Relaxed crystal structures

PdPtB (Fdd2), relaxed in r2SCAN:
{"group": "Fdd2", "cell": {"a": 8.717, "b": 10.408, "c": 6.726}, "sites": [["Pd", "16b", 0.0765, 0.1205, 0], ["Pt", "16b", 0.0202, 0.1315, 0.427], ["B", "16b", 0.0498, 0.2278, 0.7071]]}

NbPtAl (Pnma), relaxed in r2SCAN:
{"group": "Pnma", "cell": {"a": 6.618, "b": 3.802, "c": 7.579}, "sites": [["Nb", "4c", 0.0259, 0.25, 0.6634], ["Pt", "4c", 0.1487, 0.25, 0.0649], ["Al", "4c", 0.7747, 0.25, 0.1292]]}

VCoPt (Imm2), relaxed in r2SCAN:
{"group": "Imm2", "cell": {"a": 2.727, "b": 3.465, "c": 8.308}, "sites": [["V", "2a", 0, 0, 0], ["Pt", "2a", 0, 0, 0.3234], ["Co", "2a", 0, 0, 0.6474]]}

VCoPt (Imm2), no spin, relaxed in r2SCAN:
{"group": "Imm2", "cell": {"a": 2.679, "b": 3.467, "c": 8.23}, "sites": [["V", "2a", 0, 0, 0], ["Pt", "2a", 0, 0, 0.3195], ["Co", "2a", 0, 0, 0.6392]]}

CrNiPt (Imm2), relaxed in r2SCAN:
{"group": "Imm2", "cell": {"a": 2.685, "b": 3.66, "c": 7.931}, "sites": [["Cr", "2a", 0, 0, 0], ["Pt", "2a", 0, 0, 0.3279], ["Ni", "2a", 0, 0, 0.6602]]}

NbPtB (Pnma), relaxed in r2SCAN:
{"group": "Pnma", "cell": {"a": 6.399, "b": 3.436, "c": 7.003}, "sites": [["Nb", "4c", 0.0285, 0.25, 0.6746], ["Pt", "4c", 0.1583, 0.25, 0.0525], ["B", "4c", 0.7347, 0.25, 0.1297]]}

NbPtB (Cmcm), relaxed in r2SCAN:
{"group": "Cmcm", "cell": {"a": 3.457, "b": 14.002, "c": 3.141}, "sites": [["Nb", "4c", 0, 0.4091, 0.25], ["Pt", "4c", 0, 0.1957, 0.25], ["B", "4c", 0, 0.0312, 0.25]]}
